Relaxed surfaces of Sc3P2S (P-3m1)

Miller indices refer to the conventional cell with roughly a = 3.7 Å, c = 9.2 Å. A slab's termination, or an adsorbate's site, needn't be the most stable one. Unless it was free, the lattice is the bulk crystal's, which may come from another functional.

A (01-12) slab (10 P, 5 S and 15 Sc atoms), relaxed in r2SCAN:
30
Lattice="3.7367 0 0 0 11.2249 0 0 0 25.5673" pbc="T T F"
P 0 0.011 7.374
P 0 7.458 7.416
S 0 3.768 7.462
Sc 1.868 1.796 7.643
Sc 1.868 9.365 7.607
Sc 1.868 5.689 7.664
P 1.868 1.876 10.148
Sc 0 7.552 10.124
Sc 0 11.218 10.142
Sc 0 3.676 10.2
S 1.868 5.615 10.17
P 1.868 9.346 10.152
Sc 1.868 9.406 12.743
Sc 1.868 1.866 12.784
P 0 3.746 12.787
Sc 1.868 5.55 12.825
S 0 7.478 12.784
P 0 11.211 12.78
Sc 0 0.056 15.368
P 1.868 1.856 15.42
Sc 0 3.738 15.425
P 1.868 5.611 15.416
Sc 0 7.405 15.443
S 1.868 9.341 15.398
Sc 1.868 1.936 17.925
Sc 1.868 9.268 17.903
Sc 1.868 5.592 17.96
S 0 11.189 18.106
P 0 3.721 18.193
P 0 7.499 18.152

A (01-13) slab (20 P, 10 S and 30 Sc atoms), relaxed in r2SCAN:
60
Lattice="7.4734 0 0 -1.8683 13.3551 0 0 0 26.0112" pbc="T T F"
S 0.001 2.833 7.414
Sc 1.696 1.076 7.997
Sc 5.778 1.077 7.996
P 1.869 12.816 8.022
P 5.605 12.624 8.121
Sc 0.038 10.946 8.696
Sc 3.699 10.944 8.698
P 1.867 9.08 8.854
P 5.606 9.097 8.862
Sc -0.007 7.416 9.46
Sc 3.744 7.428 9.469
S 1.888 5.53 9.633
S 5.586 5.528 9.631
Sc 0.002 3.617 9.932
Sc 3.736 3.734 10.236
P 1.888 1.861 10.39
P 5.586 1.862 10.39
Sc 3.737 0.008 10.78
Sc 5.605 13.322 10.802
P 0.009 11.51 11.178
P 3.729 11.51 11.178
Sc 1.868 9.734 11.488
Sc 5.606 9.73 11.479
S 0 7.86 11.928
S 3.737 7.86 11.938
Sc 1.851 5.962 12.308
Sc 5.622 5.964 12.309
P 0 4.181 12.582
P 3.737 4.201 12.672
Sc 1.868 2.352 13.006
Sc 5.605 2.352 13.006
P 0 0.504 13.339
P 3.737 0.524 13.429
Sc 0.017 12.098 13.703
Sc 3.72 12.096 13.702
S 1.869 10.2 14.083
S 5.605 10.199 14.074
Sc 0 8.325 14.524
Sc 3.736 8.33 14.532
P 1.86 6.549 14.833
P 5.613 6.55 14.833
Sc 0 4.696 15.231
Sc 3.736 4.738 15.209
P 1.848 2.843 15.621
P 5.624 2.843 15.621
Sc 0.001 0.97 15.775
Sc 3.735 1.088 16.079
S -0.02 12.53 16.378
S 3.756 12.532 16.38
Sc 5.598 10.632 16.542
Sc 1.876 10.644 16.551
P 3.735 8.963 17.15
P 0.001 8.98 17.157
Sc 1.83 7.114 17.315
Sc 5.643 7.116 17.313
P 3.737 5.436 17.891
Sc 2.04 3.629 18.014
Sc 5.432 3.628 18.015
P 0 5.243 17.989
S 3.736 1.872 18.597
